Relaxed structures from a DFT study of these cases:
- an O vacancy with added 2 H near the interface of amorphous Al2O3 on bixbyite In2O3(001)
- an O vacancy near the interface of amorphous Al2O3 on bixbyite In2O3(001)

They can include metastable forms and reference structures, such as a clean host or a free molecule. Learned potentials proposed many of the starting structures, and made any amorphous part.

A periodic cell (Al44H2In48O137, charge +4), relaxed in r2SCAN:
231
Lattice="10.1571 0 0 0 10.1571 0 0 0 26.5713" pbc="T T T"
O 6.542 3.998 0.153
O 1.977 4.582 0.231
O 3.858 9.423 0.317
In 2.652 7.72 0.829
In 0.056 4.997 0.861
In 0.18 9.777 0.98
In 7.885 2.654 1.063
In 2.702 2.805 1.127
In 5.24 5.374 1.129
In 7.518 7.716 1.081
In 5.272 0.533 1.184
O 9.293 1.182 2.061
O 1.099 6.362 2.136
O 6.254 9.064 2.13
O 4.183 4.025 2.29
O 3.935 6.772 2.284
O 8.809 4.107 2.405
O 8.993 8.607 2.433
O 1.667 9.092 2.359
O 3.659 1.304 2.51
O 6.5 1.7 2.608
O 6.693 6.302 2.55
O 1.472 3.527 2.713
In 7.79 0.074 3.25
In 2.6 5.236 3.213
In 9.975 2.627 3.537
In 0.398 7.726 3.545
In 5.425 7.751 3.6
In 4.91 2.609 3.678
In 2.598 0.122 3.839
In 7.864 5.199 3.89
O 6.481 3.683 4.715
O 3.936 8.756 4.741
O 8.715 1.223 4.815
O 1.276 1.617 4.756
O 9.04 6.773 4.801
O 1.753 6.349 4.875
O 6.744 9.207 4.86
O 3.615 4.118 5.016
O 1.121 9.101 5.118
O 9.238 4.001 5.22
O 4.065 1.36 5.293
O 6.094 6.594 5.396
In 5.279 4.842 5.991
In 2.523 2.644 6.057
In 7.802 2.622 6.099
In 0.181 5.559 6.15
In 2.516 7.917 6.107
In 0.089 0.47 6.166
In 7.737 7.824 6.182
In 5.202 9.984 6.17
H 7.674 5.05 6.964
O 6.267 1.53 7.191
O 1.361 4.04 7.237
O 9.171 9.106 7.188
O 7.048 4.376 7.316
O 1.718 1.264 7.529
O 8.751 6.333 7.538
O 3.651 9.032 7.543
O 9.099 1.732 7.608
O 1.376 6.843 7.59
O 6.412 8.869 7.644
O 4.385 4.435 7.951
In 7.794 0.198 8.448
H 4.912 4.97 8.574
In 2.437 5.333 8.61
In 0.475 2.669 8.784
In 9.945 7.823 8.78
In 5.575 2.593 8.886
In 4.989 8.033 8.953
In 2.631 0.164 9.095
In 7.859 5.307 9.233
O 3.708 6.497 9.784
O 3.944 1.785 9.855
O 9.105 3.665 9.879
O 6.462 6.862 9.863
O 1.348 8.75 9.868
O 6.794 1.252 9.984
O 1.65 4.117 10.041
O 8.745 9.225 9.957
O 6.345 4.097 10.155
O 1.239 1.362 10.338
O 9.257 6.47 10.353
O 4.057 9.266 10.37
In 7.812 2.712 11.325
In 5.279 5.627 11.333
In 2.668 7.871 11.345
In 5.16 0.58 11.447
In 2.648 2.682 11.409
In 0.123 4.891 11.412
In 7.771 7.835 11.382
In 0.128 10.014 11.374
O 4.123 4.073 12.121
O 6.292 9.166 12.239
O 1.258 6.468 12.32
O 9.176 1.396 12.389
O 6.397 1.892 12.619
O 6.829 6.361 12.603
O 4.052 6.901 12.623
O 8.722 4.143 12.659
O 9.131 8.788 12.695
O 1.705 9.239 12.664
O 3.617 1.354 12.843
O 1.342 3.672 12.785
In 2.725 5.312 13.407
In 7.67 0.169 13.488
In 4.928 2.793 13.912
In 0.446 7.734 13.888
In 9.98 2.754 14.001
In 5.496 7.764 13.987
In 7.874 5.332 14.224
In 2.536 0.118 14.337
O 3.832 4.316 14.806
O 8.923 7.007 14.895
O 6.983 8.962 14.879
O 4.159 9.098 14.982
O 5.836 1.257 15.14
O 1.065 1.474 15.118
O 6.713 3.601 15.095
O 8.683 1.17 15.2
O 2.097 6.377 15.202
O 6.079 6.148 15.252
O 9.357 4.21 15.379
O 1.107 8.988 15.442
Al 7.257 2.037 15.81
Al 8.014 8.11 15.966
Al 4.784 0.205 16.067
Al 10.147 0.217 16.139
O 3.356 1.243 16.247
Al 6.035 4.757 16.301
Al 3.101 4.967 16.313
O 1.632 3.94 16.436
Al 1.734 7.345 16.705
Al 1.921 2.156 16.79
Al 0.073 4.808 16.793
O 9.131 9.099 16.932
O 4.629 4.098 17.14
O 0.181 6.541 17.244
O 7.044 7.624 17.337
O 7.493 4.891 17.387
O 5.65 9.989 17.511
O 0.624 1.134 17.564
O 7.32 2.117 17.555
O 3.036 6.255 17.573
O 1.448 8.589 17.988
O 9.8 3.985 18.395
Al 7.482 6.325 18.405
Al 9.853 8.15 18.361
O 2.427 2.843 18.52
Al 8.031 3.496 18.46
Al 5.876 8.429 18.48
Al 4.155 3.243 18.613
Al 6.523 0.878 18.712
O 4.185 8.223 18.929
O 5.96 6.522 19.238
Al 0.73 0.732 19.309
Al 3.789 6.429 19.305
Al 2.587 8.781 19.302
O 4.998 1.834 19.372
O 8.789 6.98 19.431
Al 1.105 3.602 19.502
O 6.833 9.438 19.561
O 9.739 9.533 19.632
O 6.9 3.952 19.709
O 4.202 4.605 19.707
O 2.431 0.304 19.78
O 7.704 1.485 20.01
O 2.187 7.263 20.097
O 0.279 2.197 20.232
Al 5.898 5.305 20.608
O 1.827 4.729 20.664
Al 8.216 9.885 20.654
Al 3.934 1.029 20.771
Al 6.503 2.585 20.915
O 4.374 6.358 21.197
Al 8.497 6.839 21.239
Al 1.536 6.334 21.428
O 3.095 2.447 21.543
Al 3.626 4.244 21.514
O 5.553 1.224 21.722
Al 9.327 2.305 21.667
O 7.245 5.742 21.71
O 5.441 3.944 21.785
O 7.851 8.421 21.786
O 3.73 9.489 21.765
O 9.14 0.562 22.037
O 9.992 6.178 21.954
O 7.794 3.008 22.082
Al 3.99 7.734 22.205
O 0.234 3.397 22.626
O 2.346 7.3 22.738
Al 1.923 2.813 22.948
O 1.468 0.948 22.968
Al 6.9 4.244 23.061
O 2.843 4.469 23.126
Al 2.916 10.143 23.179
Al 6.907 8.314 23.321
Al 10.143 0.044 23.383
Al 9.936 4.989 23.362
Al 5.7 1.186 23.465
O 5.191 7.755 23.526
O 0.095 8.531 23.918
O 6.862 10.02 23.976
O 4.079 0.908 24.12
O 8.405 4.7 24.125
O 6.159 2.722 24.16
O 6.068 5.37 24.173
O 7.912 7.38 24.408
Al 1.725 7.633 24.439
O 0.856 5.842 24.523
O 2.489 9.281 24.611
O 1.737 3.007 24.738
O 9.477 0.991 24.793
Al 4.843 6.415 24.879
Al 2.429 4.791 25.026
Al 7.47 5.796 25.21
O 3.127 6.783 25.343
Al 9.42 7.758 25.348
Al 7.896 0.319 25.35
Al 0.462 2.159 25.572
Al 5.327 3.244 25.605
O 4.213 4.626 25.646
Al 3.203 0.417 25.713
O 6.031 6.763 26.292
O 0.843 8.022 26.306
O 8.577 9.113 26.296
O 4.233 1.972 26.433
O 6.931 1.139 26.513
O 9.606 3.171 26.538
O 8.759 6.325 26.502
O 1.577 1.081 26.558

A periodic cell (Al44H2In48O137, charge +4), relaxed in r2SCAN:
231
Lattice="10.1571 0 0 0 10.1571 0 0 0 26.5713" pbc="T T T"
O 6.548 4 0.16
O 1.98 4.585 0.236
O 3.864 9.432 0.317
In 2.661 7.726 0.821
In 0.059 5.004 0.876
In 0.183 9.797 0.971
In 7.891 2.663 1.081
In 2.708 2.812 1.136
In 5.236 5.379 1.116
In 7.522 7.73 1.069
In 5.281 0.542 1.183
O 9.303 1.194 2.075
O 1.114 6.365 2.136
O 6.262 9.074 2.125
O 4.19 4.037 2.306
O 3.934 6.773 2.277
O 1.677 9.107 2.348
O 8.812 4.115 2.445
O 9.001 8.631 2.413
O 3.668 1.319 2.51
O 6.699 6.303 2.514
O 6.508 1.705 2.608
O 1.475 3.53 2.727
In 2.609 5.233 3.227
In 7.796 0.085 3.264
In 0.405 7.75 3.509
In 9.979 2.632 3.562
In 5.441 7.735 3.579
In 4.933 2.62 3.684
In 2.619 0.116 3.83
In 7.815 5.202 3.906
O 6.511 3.671 4.728
O 9.01 6.806 4.732
O 3.95 8.727 4.728
O 8.709 1.255 4.834
O 1.297 1.613 4.778
O 6.757 9.167 4.841
O 1.747 6.348 4.874
O 3.662 4.083 5.069
O 1.134 9.09 5.114
O 4.111 1.303 5.26
O 9.288 3.992 5.3
O 6.136 6.522 5.334
In 2.627 2.565 6.066
In 5.345 4.807 6.087
In 0.088 5.727 6.107
In 2.54 7.903 6.09
In 0.083 0.457 6.156
In 7.775 2.646 6.17
In 7.707 7.787 6.185
In 5.228 9.926 6.166
H 0.356 3.548 6.485
O 1.088 3.886 7.071
O 6.308 1.357 7.177
O 9.169 9.093 7.169
O 1.756 1.271 7.545
O 6.774 4.067 7.531
O 8.734 6.369 7.527
O 3.654 8.984 7.546
O 9.126 1.705 7.615
O 1.353 6.817 7.57
O 6.412 8.778 7.645
O 4.139 4.599 7.908
In 7.774 0.164 8.429
H 4.728 4.968 8.589
In 2.377 5.482 8.735
In 5.687 2.642 8.831
In 9.911 7.826 8.792
In 0.444 2.579 8.863
In 4.998 8.019 8.985
In 2.675 0.162 9.093
In 7.798 5.243 9.089
O 4.006 1.83 9.795
O 9.095 3.652 9.872
O 3.697 6.548 9.889
O 6.458 6.831 9.863
O 1.358 8.735 9.854
O 6.829 1.265 9.975
O 1.626 4.086 9.957
O 8.743 9.226 9.957
O 6.365 4.099 10.267
O 9.217 6.425 10.299
O 1.294 1.333 10.367
O 4.073 9.293 10.373
In 7.804 2.734 11.34
In 5.204 0.609 11.415
In 2.696 2.687 11.383
In 0.09 4.896 11.39
In 5.312 5.627 11.373
In 7.776 7.806 11.367
In 2.691 7.902 11.383
In 0.133 9.999 11.378
O 4.113 4.088 12.129
O 6.309 9.169 12.216
O 1.253 6.467 12.296
O 9.189 1.394 12.376
O 6.412 1.887 12.64
O 6.843 6.382 12.639
O 1.342 3.672 12.727
O 8.732 4.146 12.679
O 4.061 6.907 12.66
O 9.141 8.764 12.684
O 1.707 9.247 12.677
O 3.637 1.356 12.825
In 2.715 5.311 13.398
In 7.687 0.162 13.471
In 4.931 2.791 13.919
In 0.456 7.725 13.896
In 9.992 2.762 13.986
In 5.506 7.772 14
In 7.884 5.338 14.243
In 2.547 0.133 14.338
O 3.821 4.315 14.801
O 8.931 7.015 14.91
O 6.993 8.975 14.879
O 4.163 9.107 14.992
O 1.075 1.491 15.113
O 6.72 3.608 15.098
O 8.692 1.173 15.19
O 5.835 1.269 15.156
O 2.079 6.39 15.187
O 6.079 6.153 15.267
O 9.373 4.213 15.381
O 1.11 9.003 15.439
Al 7.267 2.04 15.806
Al 8.022 8.126 15.969
Al 4.786 0.214 16.076
Al 10.152 0.229 16.134
O 3.358 1.252 16.252
Al 6.045 4.76 16.309
Al 3.111 4.971 16.311
O 1.641 3.953 16.443
Al 1.739 7.357 16.7
Al 1.925 2.168 16.79
Al 0.081 4.818 16.797
O 9.139 9.113 16.935
O 4.633 4.102 17.138
O 0.191 6.551 17.249
O 7.054 7.636 17.34
O 7.505 4.898 17.389
O 5.656 9.996 17.517
O 0.628 1.146 17.561
O 7.333 2.122 17.553
O 3.047 6.269 17.56
O 1.458 8.601 17.984
O 9.809 3.994 18.399
Al 7.494 6.334 18.404
Al 9.862 8.16 18.36
O 2.433 2.849 18.523
Al 8.042 3.501 18.461
Al 5.885 8.437 18.483
Al 4.162 3.249 18.613
Al 6.534 0.885 18.711
O 4.194 8.23 18.931
O 5.97 6.529 19.237
Al 0.739 0.741 19.305
Al 3.796 6.437 19.3
Al 2.595 8.79 19.299
O 5.008 1.843 19.373
O 8.798 6.99 19.432
Al 1.113 3.609 19.505
O 6.843 9.447 19.563
O 9.749 9.541 19.633
O 6.908 3.958 19.708
O 4.209 4.615 19.703
O 2.44 0.313 19.779
O 7.714 1.494 20.011
O 2.194 7.27 20.09
O 0.287 2.204 20.232
Al 5.906 5.313 20.605
O 1.836 4.738 20.666
Al 8.227 9.894 20.654
Al 3.941 1.038 20.77
Al 6.509 2.593 20.913
O 4.381 6.365 21.195
Al 8.504 6.848 21.238
Al 1.542 6.344 21.424
O 3.102 2.457 21.542
Al 3.634 4.255 21.513
O 5.56 1.232 21.721
Al 9.334 2.313 21.665
O 7.252 5.75 21.709
O 5.449 3.952 21.783
O 7.86 8.43 21.786
O 3.737 9.498 21.765
O 9.148 0.572 22.038
O 9.999 6.187 21.953
O 7.801 3.015 22.081
Al 3.998 7.743 22.201
O 0.241 3.408 22.623
O 2.354 7.309 22.733
Al 1.931 2.823 22.948
O 1.476 0.959 22.971
Al 6.908 4.252 23.059
O 2.854 4.476 23.129
Al 2.924 10.152 23.178
Al 6.916 8.323 23.32
Al 10.151 0.057 23.385
Al 9.944 4.999 23.36
Al 5.707 1.195 23.463
O 5.199 7.763 23.522
O 0.104 8.543 23.917
O 6.868 10.03 23.976
O 4.086 0.918 24.121
O 8.414 4.707 24.124
O 6.167 2.729 24.16
O 6.075 5.375 24.172
O 7.922 7.387 24.404
Al 1.733 7.642 24.434
O 0.863 5.854 24.521
O 2.499 9.288 24.61
O 1.737 3.022 24.738
O 9.484 1.007 24.794
Al 4.852 6.426 24.872
Al 2.435 4.8 25.029
Al 7.478 5.805 25.207
Al 7.902 0.334 25.348
O 3.134 6.787 25.338
Al 9.43 7.766 25.345
Al 0.465 2.176 25.577
Al 5.336 3.248 25.608
Al 3.209 0.427 25.713
O 4.221 4.632 25.653
O 6.037 6.773 26.283
O 0.85 8.033 26.306
O 8.585 9.124 26.285
O 4.238 1.98 26.435
O 6.941 1.151 26.515
O 8.768 6.332 26.5
O 1.582 1.094 26.557
O 9.61 3.181 26.555

A periodic cell (Al44H2In48O137, charge +4), relaxed in r2SCAN:
231
Lattice="10.1571 0 0 0 10.1571 0 0 0 26.5713" pbc="T T T"
O 6.509 3.971 0.198
O 1.978 4.606 0.328
O 3.885 9.468 0.282
In 10.146 5.02 0.837
In 2.681 7.804 0.755
In 7.503 7.739 1.046
In 0.162 9.803 0.974
In 7.888 2.662 1.092
In 5.222 5.366 1.119
In 5.287 0.558 1.177
In 2.683 2.764 1.186
O 9.298 1.202 2.073
O 0.947 6.398 2.142
O 6.251 9.082 2.107
O 3.902 6.795 2.184
O 1.673 9.1 2.332
O 4.174 4.061 2.429
O 8.976 8.65 2.403
O 3.678 1.284 2.527
O 8.791 4.112 2.454
O 6.697 6.296 2.46
O 6.519 1.71 2.611
O 1.491 3.469 2.8
In 2.494 5.3 2.982
In 7.785 0.083 3.27
In 0.362 7.799 3.53
In 9.951 2.616 3.594
In 5.472 7.726 3.555
In 4.956 2.579 3.702
In 2.653 0.021 3.855
In 7.774 5.197 3.931
O 9.097 6.778 4.744
O 3.987 8.653 4.723
O 8.696 1.229 4.844
O 1.274 1.486 4.762
O 6.378 3.683 4.826
O 6.764 9.162 4.834
O 1.945 6.024 4.952
O 4.116 1.287 5.242
O 6.327 6.46 5.171
O 1.22 8.93 5.159
O 9.179 3.97 5.283
H 2.897 4.835 5.458
O 3.571 4.082 5.564
In 2.562 2.351 6.141
In 0.092 5.651 6.136
In 0.066 0.348 6.152
In 7.706 2.609 6.188
In 5.381 4.999 6.243
In 2.694 7.691 6.16
In 7.739 7.764 6.175
In 5.23 9.892 6.192
H 0.275 3.411 6.433
O 1.008 3.757 6.998
O 6.29 1.321 7.21
O 9.166 9.036 7.178
O 4.08 6.254 7.334
O 8.681 6.295 7.517
O 3.642 9.087 7.518
O 1.662 1.148 7.573
O 9.081 1.666 7.607
O 6.641 4.054 7.615
O 1.279 6.757 7.586
O 6.412 8.709 7.618
In 7.753 0.099 8.438
In 2.575 5.517 8.659
In 0.43 2.551 8.849
In 4.919 7.816 8.836
In 9.929 7.768 8.801
In 5.734 2.601 8.916
In 2.692 0.101 9.107
In 7.775 5.238 9.136
O 3.994 1.831 9.738
O 1.725 4.078 9.806
O 9.129 3.639 9.883
O 6.45 6.814 9.873
O 1.371 8.697 9.875
O 8.759 9.188 9.95
O 6.855 1.209 10.011
O 3.681 6.479 10.069
O 6.417 4.053 10.347
O 9.217 6.405 10.312
O 4.124 9.224 10.324
O 1.309 1.32 10.361
In 2.726 2.68 11.34
In 5.218 0.53 11.418
In 7.841 2.712 11.376
In 0.138 4.889 11.351
In 5.313 5.619 11.384
In 7.765 7.79 11.359
In 2.729 7.892 11.416
In 0.149 9.974 11.366
O 4.139 4.055 12.142
O 1.26 6.451 12.32
O 6.319 9.13 12.258
O 9.221 1.372 12.388
O 6.431 1.837 12.644
O 6.859 6.359 12.646
O 1.368 3.659 12.67
O 8.783 4.14 12.681
O 4.073 6.893 12.731
O 9.145 8.749 12.676
O 1.715 9.235 12.686
O 3.653 1.326 12.793
In 2.733 5.295 13.4
In 7.711 0.14 13.477
In 4.947 2.776 13.895
In 0.457 7.719 13.889
In 10.021 2.764 13.973
In 5.522 7.766 14.023
In 7.906 5.331 14.236
In 2.56 0.126 14.334
O 3.823 4.283 14.806
O 8.944 7.01 14.922
O 7.003 8.98 14.903
O 4.17 9.11 15.008
O 1.092 1.49 15.11
O 6.741 3.605 15.09
O 8.707 1.167 15.196
O 5.836 1.278 15.17
O 2.105 6.367 15.211
O 6.101 6.151 15.281
O 9.397 4.208 15.382
O 1.119 8.991 15.441
Al 7.28 2.036 15.803
Al 8.035 8.12 15.978
Al 0.004 0.227 16.132
Al 4.79 0.22 16.084
O 3.362 1.249 16.271
Al 6.059 4.75 16.302
Al 3.119 4.981 16.305
O 1.654 3.953 16.46
Al 1.751 7.361 16.698
Al 1.933 2.169 16.792
Al 0.096 4.821 16.798
O 9.152 9.111 16.943
O 4.647 4.109 17.143
O 0.204 6.554 17.261
O 7.515 4.898 17.392
O 7.063 7.641 17.351
O 5.659 10.002 17.526
O 0.633 1.149 17.561
O 7.345 2.124 17.554
O 3.061 6.273 17.572
O 1.469 8.606 17.986
O 9.819 3.999 18.406
Al 7.496 6.333 18.406
Al 9.875 8.157 18.36
O 2.442 2.846 18.537
Al 8.052 3.506 18.459
Al 5.894 8.445 18.485
Al 4.167 3.256 18.61
Al 6.543 0.892 18.709
O 4.207 8.237 18.949
O 5.972 6.529 19.244
Al 0.746 0.746 19.302
Al 3.811 6.439 19.296
Al 2.604 8.796 19.298
O 5.019 1.855 19.38
O 8.802 6.988 19.439
Al 1.12 3.612 19.506
O 6.853 9.455 19.565
O 9.761 9.543 19.638
O 6.921 3.963 19.714
O 4.213 4.615 19.71
O 2.447 0.318 19.784
O 7.724 1.499 20.016
O 2.201 7.278 20.096
O 0.295 2.208 20.24
Al 5.909 5.311 20.605
Al 8.237 9.899 20.648
O 1.836 4.739 20.68
Al 3.94 1.052 20.766
Al 6.512 2.594 20.91
O 4.38 6.359 21.205
Al 8.501 6.852 21.239
Al 1.536 6.35 21.416
Al 3.635 4.266 21.521
O 3.103 2.463 21.559
O 5.559 1.236 21.721
Al 9.335 2.32 21.664
O 7.249 5.754 21.717
O 5.452 3.952 21.787
O 7.859 8.438 21.781
O 3.735 9.505 21.771
O 9.153 0.577 22.04
O 9.998 6.193 21.963
O 7.8 3.014 22.091
Al 3.989 7.747 22.192
O 0.24 3.41 22.643
O 2.346 7.308 22.732
O 1.477 0.98 23.001
Al 1.937 2.842 22.968
Al 6.901 4.257 23.054
Al 2.924 0.009 23.177
O 2.863 4.481 23.152
Al 6.903 8.345 23.301
Al 10.151 0.068 23.385
Al 9.94 5.004 23.365
Al 5.701 1.213 23.46
O 5.19 7.773 23.517
O 0.105 8.551 23.908
O 6.857 10.045 23.971
O 4.078 0.945 24.12
O 8.403 4.726 24.123
O 6.159 2.74 24.171
O 6.054 5.372 24.17
O 7.914 7.414 24.383
Al 1.725 7.652 24.419
O 0.853 5.853 24.546
O 2.502 9.297 24.61
O 9.478 1.012 24.796
O 1.734 3.051 24.773
Al 4.844 6.44 24.863
Al 2.427 4.815 25.069
Al 7.462 5.843 25.175
Al 7.892 0.345 25.34
O 3.123 6.794 25.331
Al 9.422 7.784 25.33
Al 0.456 2.181 25.575
Al 5.319 3.257 25.613
Al 3.205 0.461 25.699
O 4.206 4.645 25.686
O 6.029 6.775 26.265
O 0.841 8.049 26.299
O 8.576 9.133 26.275
O 4.216 2 26.449
O 6.938 1.157 26.514
O 9.593 3.188 26.542
O 8.748 6.353 26.47
O 1.573 1.101 26.562

A periodic cell (Al44H2In48O137, charge +4), relaxed in r2SCAN:
231
Lattice="10.1571 0 0 0 10.1571 0 0 0 26.5713" pbc="T T T"
O 6.534 3.981 0.178
O 1.99 4.598 0.322
O 3.894 9.465 0.29
In 0.004 5.014 0.839
In 2.684 7.804 0.775
In 0.174 9.793 0.998
In 7.894 2.664 1.097
In 5.251 5.367 1.125
In 7.524 7.736 1.059
In 5.292 0.56 1.192
In 2.697 2.758 1.185
O 9.303 1.201 2.075
O 0.978 6.413 2.117
O 6.268 9.084 2.106
O 3.928 6.795 2.189
O 4.19 4.048 2.389
O 8.805 4.119 2.442
O 8.995 8.636 2.427
O 1.687 9.1 2.351
O 3.688 1.288 2.543
O 6.72 6.297 2.464
O 6.519 1.716 2.622
O 1.497 3.48 2.781
In 2.518 5.297 2.958
In 7.795 0.085 3.27
In 9.963 2.628 3.592
In 5.484 7.735 3.555
In 0.387 7.771 3.559
In 4.95 2.595 3.723
In 2.647 0.051 3.879
In 7.818 5.212 3.937
O 3.997 8.673 4.723
O 8.707 1.226 4.841
O 1.272 1.523 4.756
O 6.411 3.688 4.816
O 9.155 6.745 4.795
O 6.774 9.171 4.836
O 1.941 6.049 4.913
O 6.356 6.475 5.158
O 1.224 8.965 5.16
O 4.076 1.334 5.293
O 9.205 3.968 5.256
H 2.956 4.878 5.347
O 3.626 4.117 5.376
In 0.063 0.374 6.146
In 2.496 2.484 6.126
In 2.679 7.691 6.133
In 7.764 2.634 6.164
In 5.386 5.013 6.197
In 0.159 5.505 6.18
In 7.771 7.758 6.16
In 5.223 9.914 6.17
O 6.329 1.329 7.178
O 9.149 9.063 7.179
O 1.418 3.983 7.261
O 4.08 6.243 7.298
O 1.605 1.172 7.536
O 8.705 6.285 7.53
O 3.624 9.086 7.504
O 9.057 1.694 7.647
O 6.683 4.102 7.576
O 1.267 6.826 7.569
O 6.394 8.705 7.602
In 7.73 0.093 8.423
In 2.5 5.439 8.559
In 0.449 2.643 8.777
In 5.823 2.635 8.823
In 4.883 7.795 8.784
In 9.9 7.762 8.77
In 2.591 0.054 9.017
H 3.185 2.83 9.097
In 7.773 5.253 9.13
O 3.83 2.121 9.257
O 9.123 3.64 9.888
O 6.411 6.812 9.87
O 1.32 8.702 9.879
O 6.71 1.178 10.011
O 1.757 4.074 9.977
O 3.616 6.483 9.997
O 8.723 9.193 9.951
O 1.349 1.334 10.338
O 6.406 4.039 10.328
O 9.206 6.407 10.325
O 4.081 9.34 10.281
In 5.266 5.608 11.341
In 0.14 9.976 11.341
In 7.823 2.703 11.367
In 0.127 4.885 11.37
In 7.762 7.754 11.354
In 2.7 7.884 11.374
In 5.241 0.449 11.504
In 2.605 2.663 11.491
O 4.121 4.017 12.133
O 1.249 6.453 12.328
O 6.327 9.068 12.293
O 9.217 1.364 12.371
O 6.826 6.321 12.632
O 6.444 1.803 12.662
O 8.758 4.12 12.685
O 4.059 6.893 12.691
O 9.142 8.741 12.664
O 1.712 9.235 12.672
O 3.66 1.305 12.773
O 1.327 3.683 12.791
In 2.728 5.316 13.415
In 7.74 0.106 13.491
In 4.957 2.782 13.898
In 0.444 7.714 13.885
In 9.977 2.752 14.013
In 5.52 7.735 14.02
In 7.888 5.321 14.232
In 2.539 0.093 14.352
O 3.82 4.279 14.803
O 8.928 7.003 14.91
O 6.993 8.968 14.915
O 4.17 9.093 14.988
O 1.075 1.467 15.113
O 6.727 3.591 15.094
O 8.692 1.159 15.2
O 5.811 1.27 15.173
O 2.111 6.36 15.222
O 6.09 6.134 15.286
O 9.364 4.203 15.401
O 1.102 8.976 15.44
Al 7.257 2.019 15.809
Al 8.027 8.104 15.987
Al 4.781 0.195 16.085
Al 10.155 0.209 16.146
O 3.34 1.212 16.265
Al 6.055 4.737 16.317
Al 3.11 4.958 16.313
O 1.639 3.934 16.45
Al 1.741 7.33 16.718
Al 1.925 2.153 16.799
Al 0.08 4.801 16.81
O 9.143 9.097 16.948
O 4.637 4.088 17.142
O 0.188 6.535 17.26
O 7.508 4.88 17.403
O 7.061 7.619 17.358
O 5.652 9.979 17.525
O 0.624 1.136 17.569
O 7.328 2.109 17.555
O 3.042 6.242 17.587
O 1.46 8.587 17.988
O 9.81 3.98 18.413
Al 7.498 6.315 18.42
Al 9.865 8.148 18.373
O 2.434 2.839 18.533
Al 8.043 3.48 18.473
Al 5.888 8.421 18.497
Al 4.162 3.243 18.62
Al 6.528 0.875 18.714
O 4.194 8.216 18.943
Al 0.739 0.737 19.315
Al 3.79 6.424 19.313
O 5.975 6.523 19.253
Al 2.597 8.784 19.304
O 5.005 1.835 19.376
O 8.804 6.978 19.446
Al 1.117 3.603 19.515
O 6.844 9.442 19.571
O 9.753 9.535 19.641
O 6.91 3.952 19.716
O 4.211 4.605 19.714
O 2.44 0.307 19.784
O 7.715 1.492 20.008
O 2.19 7.269 20.103
O 0.292 2.199 20.247
Al 5.907 5.306 20.613
O 1.836 4.734 20.677
Al 8.229 9.893 20.656
Al 3.941 1.039 20.774
Al 6.515 2.588 20.919
O 4.375 6.355 21.207
Al 8.504 6.845 21.252
Al 1.539 6.34 21.433
Al 3.637 4.253 21.527
O 3.103 2.454 21.557
O 5.563 1.229 21.724
Al 9.344 2.315 21.683
O 7.253 5.745 21.717
O 5.452 3.945 21.791
O 7.858 8.432 21.787
O 3.735 9.499 21.77
O 9.152 0.571 22.042
O 10 6.185 21.972
O 7.806 3.01 22.09
Al 3.993 7.741 22.204
O 0.246 3.406 22.649
O 2.35 7.305 22.741
O 1.477 0.971 22.994
Al 1.941 2.832 22.975
Al 6.907 4.251 23.063
O 2.861 4.474 23.148
Al 2.925 0.002 23.18
Al 6.907 8.341 23.314
Al 10.152 0.06 23.39
Al 9.946 4.998 23.379
Al 5.706 1.206 23.465
O 5.195 7.771 23.522
O 0.11 8.544 23.91
O 6.864 10.042 23.978
O 4.08 0.941 24.118
O 8.407 4.719 24.128
O 6.164 2.737 24.168
O 6.064 5.375 24.167
O 7.922 7.408 24.388
Al 1.732 7.649 24.436
O 0.864 5.844 24.551
O 2.508 9.294 24.614
O 9.484 1.008 24.796
O 1.744 3.038 24.775
Al 4.849 6.43 24.874
Al 2.436 4.809 25.075
Al 7.467 5.835 25.187
O 3.131 6.792 25.34
Al 9.428 7.784 25.338
Al 7.899 0.344 25.352
Al 0.465 2.172 25.584
Al 5.33 3.253 25.615
Al 3.215 0.455 25.705
O 4.217 4.641 25.675
O 6.042 6.772 26.267
O 0.852 8.05 26.295
O 8.586 9.133 26.286
O 4.227 1.994 26.447
O 6.941 1.161 26.518
O 9.6 3.184 26.54
O 8.761 6.351 26.472
O 1.583 1.093 26.568
